Relaxed crystal structures

Y5MnSi3 (Pbcm), relaxed in r2SCAN:
{"group": "Pbcm", "cell": {"a": 14.93, "b": 8.702, "c": 6.427}, "sites": [["Y", "4c", 0.0811, 0.25, 0], ["Y", "4c", 0.4098, 0.25, 0], ["Y", "4d", 0.1271, 0.6329, 0.25], ["Y", "4d", 0.2404, 0.0177, 0.25], ["Y", "4d", 0.4083, 0.5784, 0.25], ["Mn", "4c", 0.7024, 0.25, 0], ["Si", "4d", 0.0497, 0.9481, 0.25], ["Si", "4d", 0.2472, 0.3669, 0.25], ["Si", "4d", 0.4245, 0.9147, 0.25]]}

Y3MnSi5 (P-62m), relaxed in r2SCAN:
{"group": "P-62m", "cell": {"a": 7.012, "c": 4.043}, "sites": [["Y", "3f", 0.6611, 0, 0], ["Si", "3g", 0.3284, 0, 0.5], ["Si", "2d", "1/3", "2/3", 0.5], ["Mn", "1b", 0, 0, 0.5]]}

Nd3MnSi5 (P-62m), relaxed in r2SCAN:
{"group": "P-62m", "cell": {"a": 7.11, "c": 4.255}, "sites": [["Nd", "3f", 0.6596, 0, 0], ["Si", "3g", 0.3294, 0, 0.5], ["Si", "2d", "1/3", "2/3", 0.5], ["Mn", "1b", 0, 0, 0.5]]}

Th3MnSi5 (P-62m), relaxed in r2SCAN:
{"group": "P-62m", "cell": {"a": 7.169, "c": 4.173}, "sites": [["Th", "3f", 0.6632, 0, 0], ["Si", "3g", 0.3276, 0, 0.5], ["Si", "2d", "1/3", "2/3", 0.5], ["Mn", "1b", 0, 0, 0.5]]}

Th3MnSi5 (P-62c), relaxed in r2SCAN:
{"group": "P-62c", "cell": {"a": 7.134, "c": 8.433}, "sites": [["Th", "6g", 0.6683, 0, 0], ["Si", "6h", 0.3344, -0.006, 0.25], ["Si", "2b", 0, 0, 0.25], ["Si", "2d", "2/3", "1/3", 0.25], ["Mn", "2c", "1/3", "2/3", 0.25]]}

Th3MnSi5 (Fdd2), relaxed in r2SCAN:
{"group": "Fdd2", "cell": {"a": 5.872, "b": 17.571, "c": 14.359}, "sites": [["Th", "8a", 0, 0, 0], ["Th", "16b", -0.0052, 0.3333, -0.0032], ["Mn", "8a", 0, 0, 0.4133], ["Si", "8a", 0, 0, 0.5769], ["Si", "16b", -0.0057, 0.3349, 0.4137], ["Si", "16b", 0.0004, 0.3303, 0.5819]]}

Ac3MnSi5 (Fdd2), relaxed in r2SCAN:
{"group": "Fdd2", "cell": {"a": 6.309, "b": 18.861, "c": 14.548}, "sites": [["Ac", "8a", 0, 0, 0], ["Ac", "16b", -0.0027, 0.3325, -0.0048], ["Mn", "8a", 0, 0, 0.4144], ["Si", "8a", 0, 0, 0.5809], ["Si", "16b", -0.0094, 0.3347, 0.4138], ["Si", "16b", 0.0045, 0.3297, 0.579]]}

Ac3MnSi5 (P-62m), relaxed in r2SCAN:
{"group": "P-62m", "cell": {"a": 7.256, "c": 4.698}, "sites": [["Ac", "3f", 0.6612, 0, 0], ["Si", "3g", 0.329, 0, 0.5], ["Si", "2d", "1/3", "2/3", 0.5], ["Mn", "1b", 0, 0, 0.5]]}

La3MnSi5 (Imma), relaxed in r2SCAN:
{"group": "Imma", "cell": {"a": 13.076, "b": 4.224, "c": 14.319}, "sites": [["La", "4e", 0, 0.25, 0.616], ["La", "8i", 0.3321, 0.25, 0.6248], ["Mn", "4e", 0, 0.25, 0.2122], ["Si", "8i", 0.3358, 0.25, 0.2086], ["Si", "4e", 0, 0.25, 0.0432], ["Si", "8i", 0.3274, 0.25, 0.0422]]}

La3MnSi5 (P-62m), relaxed in r2SCAN:
{"group": "P-62m", "cell": {"a": 7.162, "c": 4.436}, "sites": [["La", "3f", 0.6592, 0, 0], ["Si", "3g", 0.3298, 0, 0.5], ["Si", "2d", "1/3", "2/3", 0.5], ["Mn", "1b", 0, 0, 0.5]]}

La3MnSi5 (P-62c), relaxed in r2SCAN:
{"group": "P-62c", "cell": {"a": 7.161, "c": 8.905}, "sites": [["La", "6g", 0.6712, 0, 0], ["Si", "6h", 0.3335, -0.0037, 0.25], ["Si", "2b", 0, 0, 0.25], ["Si", "2d", "2/3", "1/3", 0.25], ["Mn", "2c", "1/3", "2/3", 0.25]]}

La3MnSi5 (Fdd2), relaxed in r2SCAN:
{"group": "Fdd2", "cell": {"a": 6.058, "b": 18.115, "c": 14.367}, "sites": [["La", "8a", 0, 0, 0], ["La", "16b", -0.0065, 0.3318, -0.0065], ["Mn", "8a", 0, 0, 0.4127], ["Si", "8a", 0, 0, 0.5788], ["Si", "16b", -0.0144, 0.3362, 0.4122], ["Si", "16b", -0.001, 0.3308, 0.5788]]}

Th3MnSi5 (P6/mmm), relaxed in r2SCAN:
{"group": "P6/mmm", "cell": {"a": 8.246, "c": 12.558}, "sites": [["Th", "1a", 0, 0, 0], ["Th", "3f", 0.5, 0, 0], ["Th", "2e", 0, 0, 0.337], ["Th", "6i", 0.5, 0, 0.3366], ["Mn", "4h", "1/3", "2/3", 0.1647], ["Si", "12o", 0.1685, 0.337, 0.1671], ["Si", "2d", "1/3", "2/3", 0.5], ["Si", "6m", 0.1671, 0.3342, 0.5]]}

Th3MnSi5 (Imma), relaxed in r2SCAN:
{"group": "Imma", "cell": {"a": 12.534, "b": 4.131, "c": 14.334}, "sites": [["Th", "4e", 0, 0.25, 0.6188], ["Th", "8i", 0.3327, 0.25, 0.624], ["Mn", "4e", 0, 0.25, 0.2095], ["Si", "8i", 0.3359, 0.25, 0.2096], ["Si", "4e", 0, 0.25, 0.0455], ["Si", "8i", 0.3284, 0.25, 0.0417]]}
